Relaxed structures from a DFT study of the etch step (*O)2SiF2 + HF(g) + MeOH(g) → (*O)SiF3 + *OH + CH3OH(g) (HF breaking the Si-O back bond, with MeOH as the proton's relay; once the site has reacted with 1 HF) on amorphous SiO2 with 4.1 OH per nm²

They can include metastable forms, forms that only their symmetry keeps from distorting, and reference structures, such as a clean host or a free molecule. Many lattices were held, and may come from another functional. Learned potentials proposed many of the starting structures, and made any amorphous part.

A slab (1 C, 3 F, 17 H, 60 O and 29 Si atoms), relaxed in r2SCAN+rVV10 with the first 34 atoms held:
110
Lattice="12.0481 0 0 -0.1842 12.0409 0 0 0 25" pbc="T T F"
H 6.495 8.504 6
H 1.397 2.37 6.221
H 5.891 4.253 6.189
H 11.44 11.547 6.235
O 0.269 11.591 6.618
O 0.771 2.226 6.933
O 8.161 3.645 7.092
H 10.633 4.226 7.212
Si 6.606 3.958 7.436
Si 6.571 8.685 7.449
Si 0.771 0.764 7.654
O 7.192 10.182 7.744
H 2.94 4.14 7.884
Si 9.444 3.98 8.027
O 5.941 2.668 8.148
O 7.549 7.546 8.092
O 5.076 8.57 8.086
O 2.237 0.405 8.21
O 6.488 5.182 8.481
O 9.145 0.083 8.704
O 11.695 0.874 8.784
O 9.067 5.368 8.81
O 3.884 10.753 8.875
O 9.703 2.679 8.951
Si 7.654 6.183 8.968
Si 7.948 10.878 9.001
Si 3.326 0.06 9.347
Si 10.2 1.178 9.301
Si 4.285 9.267 9.312
O 8.806 9.659 9.647
O 2.968 8.441 9.835
O 6.863 11.426 10.101
O 5.329 9.28 10.562
O 2.308 11.819 10.685
Si 2.94 4.268 9.35
O 2.955 5.866 9.494
Si 5.342 2.521 9.644
O 4.48 1.15 9.659
O 4.311 3.707 10.001
O 1.711 3.572 10.182
O 7.357 6.475 10.525
Si 2.86 7.022 10.59
O 6.585 2.669 10.663
O 10.258 1.028 10.905
Si 9.284 9.537 11.193
O 1.446 6.802 11.353
O 10.834 9.904 11.379
O 4.165 7.03 11.567
Si 1.28 3.243 11.725
Si 7.157 11.545 11.71
O 11.723 3.042 11.793
O 9.009 8.064 11.769
O 9.05 3.134 11.898
Si 4.99 8.401 11.914
Si 10.372 2.181 12.047
Si 7.517 2.564 11.984
Si 7.699 7.129 11.953
O 8.407 10.583 12.063
Si 2.068 0.273 12.158
O 7.728 0.98 12.174
O 2.056 1.902 12.249
O 0.377 11.784 12.336
O 6.433 7.995 12.502
O 1.679 4.529 12.66
Si 11.645 10.417 12.677
Si 1.206 6.084 12.79
O 5.994 11.121 12.76
O 4.012 9.233 12.891
O 8.043 6.033 13.067
O 0.606 9.218 13.067
O 6.755 3.251 13.23
O 2.825 11.614 13.281
O 11.731 6.152 13.357
O 10.411 1.468 13.49
O 2.038 7.043 13.832
H 7.335 3.706 13.886
O 10.649 10.848 13.892
Si 3.455 10.289 13.987
Si 1.295 8.429 14.313
Si 6.167 11.004 14.39
H 3.115 2.867 14.526
H 5.504 2.969 14.523
H 8.042 9.813 14.5
Si 10.731 0.304 14.562
H 3.769 4.529 14.603
Si 8.284 6.124 14.673
O 7.131 9.752 14.817
Si 11.302 6.567 14.895
O 9.722 6.838 14.932
O 2.366 9.487 14.909
O 4.678 10.734 14.944
O 6.981 0.321 14.996
C 3.713 3.565 15.119
O 8.267 4.545 15.062
O 0.087 0.715 15.26
O 0.098 7.925 15.293
O 5.023 3.055 15.366
H 7.029 7.868 15.356
O 7.132 6.909 15.469
O 9.53 0.207 15.635
O 11.62 5.373 15.941
H 0.402 0.207 16.012
H 8.191 4.213 15.961
Si 8.065 0.631 16.148
H 3.239 3.706 16.091
H 5.268 1.996 16.441
F 8.08 2.178 16.447
H 0.423 5.35 16.383
F 5.477 1.352 17.132
F 7.631 11.877 17.471

A slab (1 C, 3 F, 17 H, 60 O and 29 Si atoms), relaxed in r2SCAN+rVV10 with the first 34 atoms held:
110
Lattice="12.0481 0 0 -0.1842 12.0409 0 0 0 25" pbc="T T F"
H 6.495 8.504 6
H 1.397 2.37 6.221
H 5.891 4.253 6.189
H 11.44 11.547 6.235
O 0.269 11.591 6.618
O 0.771 2.226 6.933
O 8.161 3.645 7.092
H 10.633 4.226 7.212
Si 6.606 3.958 7.436
Si 6.571 8.685 7.449
Si 0.771 0.764 7.654
O 7.192 10.182 7.744
H 2.94 4.14 7.884
Si 9.444 3.98 8.027
O 5.941 2.668 8.148
O 7.549 7.546 8.092
O 5.076 8.57 8.086
O 2.237 0.405 8.21
O 6.488 5.182 8.481
O 9.145 0.083 8.704
O 11.695 0.874 8.784
O 9.067 5.368 8.81
O 3.884 10.753 8.875
O 9.703 2.679 8.951
Si 7.654 6.183 8.968
Si 7.948 10.878 9.001
Si 3.326 0.06 9.347
Si 10.2 1.178 9.301
Si 4.285 9.267 9.312
O 8.806 9.659 9.647
O 2.968 8.441 9.835
O 6.863 11.426 10.101
O 5.329 9.28 10.562
O 2.308 11.819 10.685
Si 2.937 4.263 9.352
O 2.957 5.862 9.487
Si 5.344 2.522 9.644
O 4.483 1.15 9.664
O 4.309 3.703 10.005
O 1.711 3.562 10.191
O 7.364 6.482 10.526
Si 2.87 7.017 10.585
O 6.588 2.69 10.667
O 10.25 1.016 10.901
Si 9.302 9.553 11.19
O 1.461 6.775 11.354
O 10.86 9.9 11.359
O 4.181 7.022 11.553
Si 1.285 3.221 11.733
Si 7.156 11.535 11.717
O 11.732 3.004 11.821
O 9.021 8.079 11.761
O 9.066 3.109 11.929
Si 7.71 7.154 11.949
Si 4.996 8.398 11.91
Si 7.529 2.563 11.977
O 8.441 10.622 12.042
Si 10.383 2.133 12.072
Si 2.069 0.254 12.161
O 7.681 0.984 12.193
O 2.072 1.885 12.261
O 0.386 11.767 12.357
O 6.442 8.017 12.499
O 1.701 4.5 12.674
Si 11.657 10.389 12.678
Si 1.224 6.059 12.79
O 6.002 11.098 12.772
O 4 9.214 12.881
O 0.626 9.185 13.049
O 8.048 6.065 13.072
O 6.791 3.302 13.229
O 2.833 11.599 13.282
O 11.747 6.113 13.354
O 10.421 1.382 13.486
H 7.382 3.828 13.837
O 2.05 7.015 13.835
O 10.663 10.77 13.891
Si 3.453 10.261 13.983
H 3.347 2.82 14.325
H 5.711 3.105 14.308
Si 1.298 8.402 14.308
Si 6.16 11.078 14.416
Si 10.524 0.185 14.582
Si 8.249 6.204 14.686
H 4.179 1.297 14.788
Si 11.324 6.516 14.898
O 2.367 9.46 14.907
O 7.195 9.921 14.909
O 4.665 10.723 14.937
O 6.769 0.477 15.003
O 9.746 6.75 14.981
C 3.961 2.324 15.073
O 7.992 4.663 15.144
H 8.071 10.306 15.112
O 5.198 3.083 15.19
H 7.144 8.101 15.233
O 0.105 7.885 15.286
O 7.159 7.139 15.392
O 8.965 11.982 15.372
O 11.773 0.627 15.531
H 8.542 4.119 15.722
F 8.877 2.272 15.828
H 5.854 2.645 15.887
O 11.653 5.315 15.935
H 3.479 2.357 16.047
Si 7.948 0.957 16.073
H 0.505 5.162 16.225
H 11.846 0.174 16.375
F 6.765 2.087 16.733
F 8.012 0.244 17.494

A slab (1 C, 3 F, 17 H, 60 O and 29 Si atoms), relaxed in r2SCAN+rVV10 with the first 34 atoms held:
110
Lattice="12.0481 0 0 -0.1842 12.0409 0 0 0 25" pbc="T T F"
H 6.495 8.504 6
H 1.397 2.37 6.221
H 5.891 4.253 6.189
H 11.44 11.547 6.235
O 0.269 11.591 6.618
O 0.771 2.226 6.933
O 8.161 3.645 7.092
H 10.633 4.226 7.212
Si 6.606 3.958 7.436
Si 6.571 8.685 7.449
Si 0.771 0.764 7.654
O 7.192 10.182 7.744
H 2.94 4.14 7.884
Si 9.444 3.98 8.027
O 5.941 2.668 8.148
O 7.549 7.546 8.092
O 5.076 8.57 8.086
O 2.237 0.405 8.21
O 6.488 5.182 8.481
O 9.145 0.083 8.704
O 11.695 0.874 8.784
O 9.067 5.368 8.81
O 3.884 10.753 8.875
O 9.703 2.679 8.951
Si 7.654 6.183 8.968
Si 7.948 10.878 9.001
Si 3.326 0.06 9.347
Si 10.2 1.178 9.301
Si 4.285 9.267 9.312
O 8.806 9.659 9.647
O 2.968 8.441 9.835
O 6.863 11.426 10.101
O 5.329 9.28 10.562
O 2.308 11.819 10.685
Si 2.943 4.258 9.35
O 2.954 5.858 9.476
Si 5.345 2.521 9.64
O 4.484 1.15 9.665
O 4.318 3.706 10.007
O 1.724 3.543 10.185
O 7.375 6.484 10.53
O 6.611 2.687 10.635
Si 2.868 7.012 10.575
O 10.243 1.021 10.902
Si 9.304 9.566 11.19
O 1.46 6.772 11.341
O 10.859 9.919 11.36
O 4.186 7.006 11.536
Si 1.303 3.21 11.731
Si 7.151 11.536 11.718
O 11.744 3.008 11.808
O 9.016 8.099 11.773
O 9.067 3.11 11.934
Si 4.991 8.385 11.903
Si 7.532 2.571 11.957
Si 7.716 7.157 11.955
O 8.451 10.645 12.037
Si 10.395 2.143 12.068
Si 2.08 0.247 12.17
O 7.638 0.991 12.213
O 2.083 1.878 12.269
O 0.392 11.768 12.37
O 6.433 8 12.505
O 1.727 4.496 12.656
Si 11.646 10.401 12.689
Si 1.227 6.045 12.774
O 6.01 11.057 12.773
O 3.979 9.188 12.868
O 8.082 6.072 13.074
O 0.594 9.183 13.06
O 6.734 3.314 13.173
O 11.74 6.077 13.315
O 2.835 11.575 13.287
O 10.44 1.4 13.481
H 5.599 2.691 13.814
O 2.031 7.013 13.821
H 7.244 3.822 13.88
O 10.643 10.79 13.897
Si 3.432 10.225 13.98
O 4.91 2.085 14.319
Si 1.263 8.383 14.308
Si 6.15 11.005 14.414
Si 10.481 0.205 14.579
H 3.499 3.552 14.61
Si 8.255 6.14 14.693
H 5.533 1.42 14.802
Si 11.36 6.429 14.873
O 2.34 9.436 14.908
O 7.228 9.905 14.922
O 4.663 10.64 14.935
O 6.683 0.436 15.019
O 7.881 4.61 15.101
O 9.775 6.571 15.059
H 8.08 10.348 15.121
C 4.06 2.852 15.226
H 7.219 8.081 15.246
O 0.056 7.85 15.264
O 8.87 12.027 15.291
O 7.216 7.121 15.416
O 11.685 0.626 15.589
H 3.385 2.143 15.699
H 8.366 3.986 15.664
F 8.986 2.301 15.804
O 11.952 5.204 15.753
Si 7.916 1.064 16.034
H 4.683 3.358 15.961
H 11.758 0.126 16.405
F 6.805 2.221 16.477
H 11.744 5.148 16.688
F 7.995 0.373 17.466

A slab (1 C, 3 F, 17 H, 60 O and 29 Si atoms), relaxed in r2SCAN+rVV10 with the first 34 atoms held:
110
Lattice="12.0481 0 0 -0.1842 12.0409 0 0 0 25" pbc="T T F"
H 6.495 8.504 6
H 1.397 2.37 6.221
H 5.891 4.253 6.189
H 11.44 11.547 6.235
O 0.269 11.591 6.618
O 0.771 2.226 6.933
O 8.161 3.645 7.092
H 10.633 4.226 7.212
Si 6.606 3.958 7.436
Si 6.571 8.685 7.449
Si 0.771 0.764 7.654
O 7.192 10.182 7.744
H 2.94 4.14 7.884
Si 9.444 3.98 8.027
O 5.941 2.668 8.148
O 7.549 7.546 8.092
O 5.076 8.57 8.086
O 2.237 0.405 8.21
O 6.488 5.182 8.481
O 9.145 0.083 8.704
O 11.695 0.874 8.784
O 9.067 5.368 8.81
O 3.884 10.753 8.875
O 9.703 2.679 8.951
Si 7.654 6.183 8.968
Si 7.948 10.878 9.001
Si 3.326 0.06 9.347
Si 10.2 1.178 9.301
Si 4.285 9.267 9.312
O 8.806 9.659 9.647
O 2.968 8.441 9.835
O 6.863 11.426 10.101
O 5.329 9.28 10.562
O 2.308 11.819 10.685
Si 2.948 4.263 9.348
O 2.947 5.862 9.475
Si 5.345 2.522 9.641
O 4.479 1.153 9.663
O 4.324 3.714 10.003
O 1.731 3.55 10.183
O 7.365 6.488 10.526
O 6.609 2.673 10.635
Si 2.861 7.013 10.577
O 10.25 1.018 10.903
Si 9.297 9.562 11.191
O 1.455 6.776 11.349
O 10.852 9.919 11.365
O 4.181 7.004 11.535
Si 1.303 3.22 11.727
Si 7.152 11.544 11.721
O 11.744 3.025 11.781
O 9.009 8.094 11.773
O 9.069 3.116 11.902
Si 4.984 8.383 11.899
Si 10.396 2.164 12.046
Si 7.529 2.578 11.96
Si 7.704 7.154 11.95
O 8.441 10.634 12.045
Si 2.086 0.258 12.168
O 7.656 0.993 12.215
O 2.077 1.886 12.266
O 0.397 11.774 12.366
O 6.426 8 12.508
O 1.711 4.503 12.662
Si 11.654 10.407 12.68
Si 1.22 6.052 12.785
O 6.016 11.072 12.79
O 3.97 9.195 12.852
O 8.063 6.063 13.065
O 0.589 9.185 13.062
O 6.755 3.335 13.165
O 11.734 6.097 13.335
O 2.836 11.58 13.285
O 10.459 1.447 13.478
O 2.03 7.021 13.826
H 5.458 2.623 13.941
H 7.318 3.767 13.854
O 10.658 10.824 13.89
Si 3.424 10.227 13.97
Si 1.27 8.394 14.312
O 4.919 1.941 14.413
Si 6.131 10.973 14.427
Si 10.519 0.236 14.557
Si 8.287 6.155 14.67
H 3.298 3.186 14.766
H 5.876 1.119 14.912
Si 11.316 6.509 14.869
O 2.341 9.447 14.905
O 7.194 9.852 14.922
O 4.653 10.598 14.941
O 8.218 4.574 15.048
O 9.742 6.811 14.963
H 8.109 10.169 14.956
O 6.652 0.384 15.117
O 9.034 0.083 15.188
C 3.99 2.552 15.323
O 0.076 7.881 15.287
H 7.102 7.94 15.349
O 7.155 6.976 15.461
O 11.65 0.544 15.669
H 3.435 1.747 15.803
O 11.757 5.261 15.805
H 8.105 4.206 15.93
H 4.518 3.141 16.079
F 7.397 2.334 16.159
Si 8.083 0.873 16.273
H 11.323 1.02 16.441
H 11.717 5.364 16.758
F 9.343 1.486 17.134
F 7.294 11.993 17.411

A slab (1 C, 3 F, 17 H, 60 O and 29 Si atoms), relaxed in r2SCAN+rVV10 with the first 34 atoms held:
110
Lattice="12.0481 0 0 -0.1842 12.0409 0 0 0 25" pbc="T T F"
H 6.495 8.504 6
H 1.397 2.37 6.221
H 5.891 4.253 6.189
H 11.44 11.547 6.235
O 0.269 11.591 6.618
O 0.771 2.226 6.933
O 8.161 3.645 7.092
H 10.633 4.226 7.212
Si 6.606 3.958 7.436
Si 6.571 8.685 7.449
Si 0.771 0.764 7.654
O 7.192 10.182 7.744
H 2.94 4.14 7.884
Si 9.444 3.98 8.027
O 5.941 2.668 8.148
O 7.549 7.546 8.092
O 5.076 8.57 8.086
O 2.237 0.405 8.21
O 6.488 5.182 8.481
O 9.145 0.083 8.704
O 11.695 0.874 8.784
O 9.067 5.368 8.81
O 3.884 10.753 8.875
O 9.703 2.679 8.951
Si 7.654 6.183 8.968
Si 7.948 10.878 9.001
Si 3.326 0.06 9.347
Si 10.2 1.178 9.301
Si 4.285 9.267 9.312
O 8.806 9.659 9.647
O 2.968 8.441 9.835
O 6.863 11.426 10.101
O 5.329 9.28 10.562
O 2.308 11.819 10.685
Si 2.949 4.262 9.347
O 2.948 5.861 9.474
Si 5.345 2.521 9.641
O 4.479 1.153 9.663
O 4.325 3.714 10.002
O 1.733 3.547 10.18
O 7.365 6.486 10.526
O 6.609 2.67 10.635
Si 2.861 7.012 10.576
O 10.25 1.019 10.903
Si 9.294 9.561 11.192
O 1.453 6.778 11.345
O 10.847 9.921 11.371
O 4.18 7.003 11.536
Si 1.301 3.22 11.722
Si 7.151 11.546 11.721
O 11.742 3.03 11.773
O 9.007 8.093 11.774
O 9.066 3.119 11.903
Si 4.984 8.381 11.898
Si 10.395 2.169 12.043
Si 7.527 2.579 11.963
Si 7.704 7.152 11.951
O 8.436 10.632 12.047
Si 2.084 0.256 12.167
O 7.66 0.994 12.216
O 2.072 1.885 12.266
O 0.394 11.775 12.365
O 6.425 7.997 12.508
O 1.708 4.503 12.656
Si 11.647 10.412 12.685
Si 1.214 6.052 12.779
O 6.011 11.076 12.787
O 3.968 9.193 12.851
O 8.066 6.061 13.066
O 0.58 9.189 13.07
O 6.749 3.337 13.163
O 11.727 6.097 13.326
O 2.829 11.576 13.287
O 10.467 1.458 13.479
O 2.024 7.019 13.821
H 5.421 2.631 13.928
H 7.306 3.766 13.858
O 10.654 10.838 13.895
Si 3.421 10.223 13.97
Si 1.266 8.391 14.312
O 4.891 1.928 14.376
Si 6.127 10.976 14.422
Si 10.518 0.252 14.561
H 3.233 3.143 14.657
Si 8.285 6.153 14.672
H 5.881 1.109 14.909
Si 11.323 6.5 14.866
O 2.34 9.439 14.906
O 7.197 9.861 14.918
H 8.112 10.178 14.944
O 4.652 10.595 14.939
O 9.747 6.789 14.971
O 6.647 0.388 15.114
O 8.196 4.574 15.058
O 9.033 0.104 15.19
C 3.889 2.49 15.235
O 0.077 7.872 15.291
H 7.111 7.954 15.34
O 7.158 6.99 15.453
H 3.307 1.66 15.634
O 11.647 0.561 15.675
O 11.787 5.255 15.797
H 8.086 4.216 15.943
H 4.348 3.049 16.056
F 7.386 2.328 16.186
Si 8.082 0.874 16.288
H 11.315 1.02 16.456
H 11.918 5.412 16.735
F 9.335 1.476 17.161
F 7.288 11.972 17.405

A slab (1 C, 3 F, 17 H, 60 O and 29 Si atoms), relaxed in r2SCAN+rVV10 with the first 34 atoms held:
110
Lattice="12.0481 0 0 -0.1842 12.0409 0 0 0 25" pbc="T T F"
H 6.495 8.504 6
H 1.397 2.37 6.221
H 5.891 4.253 6.189
H 11.44 11.547 6.235
O 0.269 11.591 6.618
O 0.771 2.226 6.933
O 8.161 3.645 7.092
H 10.633 4.226 7.212
Si 6.606 3.958 7.436
Si 6.571 8.685 7.449
Si 0.771 0.764 7.654
O 7.192 10.182 7.744
H 2.94 4.14 7.884
Si 9.444 3.98 8.027
O 5.941 2.668 8.148
O 7.549 7.546 8.092
O 5.076 8.57 8.086
O 2.237 0.405 8.21
O 6.488 5.182 8.481
O 9.145 0.083 8.704
O 11.695 0.874 8.784
O 9.067 5.368 8.81
O 3.884 10.753 8.875
O 9.703 2.679 8.951
Si 7.654 6.183 8.968
Si 7.948 10.878 9.001
Si 3.326 0.06 9.347
Si 10.2 1.178 9.301
Si 4.285 9.267 9.312
O 8.806 9.659 9.647
O 2.968 8.441 9.835
O 6.863 11.426 10.101
O 5.329 9.28 10.562
O 2.308 11.819 10.685
Si 2.943 4.263 9.348
O 2.945 5.862 9.482
Si 5.342 2.522 9.64
O 4.477 1.153 9.66
O 4.316 3.711 10.002
O 1.722 3.55 10.181
O 7.366 6.479 10.529
O 6.601 2.678 10.634
Si 2.866 7.016 10.582
O 10.26 1.029 10.906
Si 9.285 9.558 11.195
O 1.457 6.782 11.355
O 10.842 9.899 11.39
O 4.181 7.013 11.543
Si 1.297 3.222 11.723
Si 7.149 11.553 11.718
O 11.735 3.043 11.796
O 9.003 8.087 11.774
O 9.057 3.14 11.888
Si 4.988 8.394 11.907
Si 10.377 2.189 12.036
Si 7.519 2.585 11.961
Si 7.699 7.147 11.954
O 8.437 10.636 12.047
Si 2.081 0.25 12.168
O 7.686 1.002 12.187
O 2.051 1.88 12.268
O 0.387 11.763 12.345
O 6.428 7.999 12.51
O 1.714 4.501 12.661
Si 11.654 10.398 12.691
Si 1.23 6.054 12.788
O 6.001 11.087 12.765
O 3.979 9.2 12.868
O 8.059 6.066 13.082
O 0.584 9.183 13.098
O 6.741 3.352 13.15
O 11.745 6.092 13.344
O 2.818 11.572 13.29
O 10.407 1.49 13.491
O 2.044 7.016 13.832
H 5.246 2.728 13.882
H 7.284 3.758 13.861
O 10.67 10.856 13.912
Si 3.451 10.243 13.987
O 4.755 2.003 14.314
Si 1.295 8.391 14.332
Si 6.15 11.083 14.416
Si 10.755 0.313 14.541
H 3.044 3.148 14.629
Si 8.275 6.197 14.684
H 6.047 1.15 14.874
Si 11.328 6.503 14.874
O 2.37 9.442 14.919
O 7.228 9.954 14.903
H 8.152 10.235 14.897
O 4.68 10.648 14.941
O 6.761 0.47 15.023
O 9.754 6.806 14.974
O 8.14 4.629 15.115
C 3.746 2.515 15.18
O 0.111 0.628 15.29
O 0.106 7.859 15.311
H 7.141 8.046 15.304
O 7.178 7.085 15.45
H 0.335 1.544 15.47
O 9.519 0.219 15.596
H 3.211 1.654 15.587
O 11.748 5.24 15.812
H 4.18 3.089 16.007
H 8.162 4.306 16.019
F 8.132 2.274 16.594
H 11.744 5.374 16.763
Si 8.838 0.89 16.871
F 7.675 11.952 17.594
F 9.968 1.254 17.91

A slab (1 C, 3 F, 17 H, 60 O and 29 Si atoms), relaxed in r2SCAN+rVV10 with the first 34 atoms held:
110
Lattice="12.0481 0 0 -0.1842 12.0409 0 0 0 25" pbc="T T F"
H 6.495 8.504 6
H 1.397 2.37 6.221
H 5.891 4.253 6.189
H 11.44 11.547 6.235
O 0.269 11.591 6.618
O 0.771 2.226 6.933
O 8.161 3.645 7.092
H 10.633 4.226 7.212
Si 6.606 3.958 7.436
Si 6.571 8.685 7.449
Si 0.771 0.764 7.654
O 7.192 10.182 7.744
H 2.94 4.14 7.884
Si 9.444 3.98 8.027
O 5.941 2.668 8.148
O 7.549 7.546 8.092
O 5.076 8.57 8.086
O 2.237 0.405 8.21
O 6.488 5.182 8.481
O 9.145 0.083 8.704
O 11.695 0.874 8.784
O 9.067 5.368 8.81
O 3.884 10.753 8.875
O 9.703 2.679 8.951
Si 7.654 6.183 8.968
Si 7.948 10.878 9.001
Si 3.326 0.06 9.347
Si 10.2 1.178 9.301
Si 4.285 9.267 9.312
O 8.806 9.659 9.647
O 2.968 8.441 9.835
O 6.863 11.426 10.101
O 5.329 9.28 10.562
O 2.308 11.819 10.685
Si 2.942 4.263 9.348
O 2.944 5.862 9.483
Si 5.341 2.522 9.64
O 4.477 1.153 9.66
O 4.313 3.709 10.002
O 1.718 3.553 10.181
O 7.368 6.479 10.529
O 6.6 2.68 10.633
Si 2.865 7.016 10.582
O 10.258 1.028 10.906
Si 9.285 9.56 11.195
O 1.456 6.784 11.353
O 10.843 9.904 11.389
O 4.18 7.014 11.544
Si 1.295 3.223 11.724
Si 7.149 11.553 11.718
O 11.734 3.037 11.801
O 9.005 8.09 11.775
O 9.056 3.14 11.888
Si 4.989 8.393 11.907
Si 10.374 2.186 12.038
Si 7.517 2.586 11.96
Si 7.703 7.147 11.954
O 8.439 10.639 12.047
Si 2.083 0.254 12.168
O 7.682 1.003 12.187
O 2.057 1.884 12.265
O 0.386 11.772 12.343
O 6.429 7.997 12.509
O 1.707 4.504 12.661
Si 11.656 10.405 12.686
Si 1.223 6.056 12.785
O 6.002 11.087 12.766
O 3.981 9.201 12.869
O 6.737 3.353 13.148
O 8.067 6.066 13.081
O 0.593 9.192 13.087
O 11.736 6.101 13.338
O 2.819 11.573 13.288
O 10.395 1.486 13.492
O 2.037 7.018 13.831
H 5.256 2.729 13.889
H 7.279 3.754 13.864
O 10.678 10.856 13.914
Si 3.453 10.245 13.986
O 4.757 2.019 14.339
Si 1.295 8.399 14.324
Si 6.151 11.086 14.417
Si 10.754 0.313 14.544
H 3.056 3.185 14.619
Si 8.278 6.188 14.685
H 6.044 1.153 14.888
Si 11.337 6.508 14.877
O 2.372 9.443 14.918
O 7.229 9.957 14.905
H 8.15 10.246 14.92
O 4.68 10.651 14.941
O 6.762 0.473 15.023
O 9.761 6.778 14.986
O 8.126 4.621 15.112
C 3.753 2.565 15.19
O 0.111 0.64 15.286
O 0.102 7.874 15.304
H 7.146 8.044 15.295
O 7.18 7.082 15.442
H 0.312 1.556 15.495
O 9.522 0.208 15.603
H 3.211 1.722 15.623
O 11.794 5.266 15.826
H 4.192 3.161 15.998
H 8.193 4.288 16.009
F 8.153 2.272 16.602
H 0.006 5.476 16.726
Si 8.843 0.88 16.878
F 7.666 11.949 17.593
F 9.974 1.226 17.922

A slab (1 C, 3 F, 17 H, 60 O and 29 Si atoms), relaxed in r2SCAN+rVV10 with the first 34 atoms held:
110
Lattice="12.0481 0 0 -0.1842 12.0409 0 0 0 25" pbc="T T F"
H 6.495 8.504 6
H 1.397 2.37 6.221
H 5.891 4.253 6.189
H 11.44 11.547 6.235
O 0.269 11.591 6.618
O 0.771 2.226 6.933
O 8.161 3.645 7.092
H 10.633 4.226 7.212
Si 6.606 3.958 7.436
Si 6.571 8.685 7.449
Si 0.771 0.764 7.654
O 7.192 10.182 7.744
H 2.94 4.14 7.884
Si 9.444 3.98 8.027
O 5.941 2.668 8.148
O 7.549 7.546 8.092
O 5.076 8.57 8.086
O 2.237 0.405 8.21
O 6.488 5.182 8.481
O 9.145 0.083 8.704
O 11.695 0.874 8.784
O 9.067 5.368 8.81
O 3.884 10.753 8.875
O 9.703 2.679 8.951
Si 7.654 6.183 8.968
Si 7.948 10.878 9.001
Si 3.326 0.06 9.347
Si 10.2 1.178 9.301
Si 4.285 9.267 9.312
O 8.806 9.659 9.647
O 2.968 8.441 9.835
O 6.863 11.426 10.101
O 5.329 9.28 10.562
O 2.308 11.819 10.685
Si 2.942 4.255 9.349
O 2.949 5.853 9.496
Si 5.344 2.517 9.642
O 4.479 1.149 9.658
O 4.315 3.704 10.006
O 1.715 3.531 10.162
O 7.353 6.469 10.525
Si 2.855 7.019 10.579
O 6.593 2.648 10.651
O 10.255 1.047 10.907
Si 9.272 9.533 11.198
O 1.43 6.819 11.323
O 10.815 9.912 11.408
O 4.16 7.022 11.56
Si 1.283 3.232 11.712
Si 7.15 11.552 11.71
O 11.722 3.06 11.788
O 9.002 8.057 11.77
O 9.025 3.15 11.91
Si 4.987 8.393 11.91
Si 10.36 2.208 12.042
Si 7.496 2.563 11.994
Si 7.697 7.117 11.955
O 8.377 10.563 12.072
Si 2.062 0.257 12.161
O 7.744 0.979 12.181
O 2.051 1.89 12.259
O 0.372 11.773 12.337
O 6.426 7.98 12.503
O 1.722 4.538 12.601
Si 1.206 6.078 12.75
Si 11.623 10.423 12.711
O 5.974 11.151 12.758
O 4.016 9.222 12.893
O 8.046 6.021 13.068
O 0.557 9.211 13.119
O 6.652 3.217 13.2
O 11.732 6.103 13.31
O 2.814 11.589 13.285
O 10.401 1.516 13.494
O 2.031 7.033 13.796
H 7.169 3.627 13.925
H 4.361 5.237 13.944
O 10.629 10.894 13.91
Si 3.434 10.258 13.996
H 4.329 2.943 14.108
Si 1.267 8.389 14.334
H 8.018 9.824 14.371
Si 6.144 11.011 14.384
Si 10.752 0.355 14.569
Si 8.289 6.1 14.674
O 3.807 3.396 14.783
O 7.147 9.784 14.789
H 2.396 3.208 14.932
C 4.299 4.746 14.918
Si 11.323 6.447 14.875
O 2.363 9.435 14.913
O 4.664 10.712 14.948
O 6.909 0.333 15.042
O 9.745 6.752 14.966
F 1.412 3.132 15.134
O 8.175 4.526 15.075
O 0.103 0.643 15.302
H 0.51 1.524 15.293
O 0.094 7.817 15.299
H 7.074 7.89 15.331
H 5.278 4.738 15.399
O 7.145 6.929 15.447
H 3.588 5.277 15.549
O 9.52 0.288 15.622
H 0.295 4.554 15.62
O 11.658 5.205 15.842
H 8.331 4.191 15.962
Si 8.056 0.645 16.13
F 7.962 2.183 16.481
F 7.582 11.906 17.46
